Relaxed surfaces of GeSe2 (P21/c)

Miller indices refer to the conventional cell with roughly a = 6.6 Å, b = 8.3 Å, c = 6.4 Å, beta = 103.0°. A slab's termination, or an adsorbate's site, needn't be the most stable one. Unless it was free, the lattice is the bulk crystal's, which may come from another functional.

A (100) slab (8 Ge and 16 Se atoms), relaxed in r2SCAN+D4:
24
Lattice="6.2942 0 0 0 8.5289 0 0 0 23.4466" pbc="T T F"
Se 2.28 1.136 6.899
Se 5.427 3.128 6.899
Se 2.219 5.194 7.056
Se 5.366 7.599 7.056
Ge 4.473 1.155 7.765
Ge 1.326 3.109 7.765
Ge 2.558 5.433 9.39
Ge 5.705 7.36 9.39
Se 4.81 0.916 10.106
Se 1.663 3.348 10.106
Se 4.762 5.376 10.238
Se 1.615 7.418 10.238
Se 0.98 1.111 13.208
Se 4.127 3.153 13.208
Se 0.932 5.181 13.34
Se 4.079 7.613 13.34
Ge 3.184 1.169 14.057
Ge 0.037 3.096 14.057
Ge 1.269 5.42 15.682
Ge 4.416 7.373 15.682
Se 3.524 0.929 16.391
Se 0.376 3.335 16.391
Se 3.463 5.401 16.547
Se 0.315 7.393 16.547
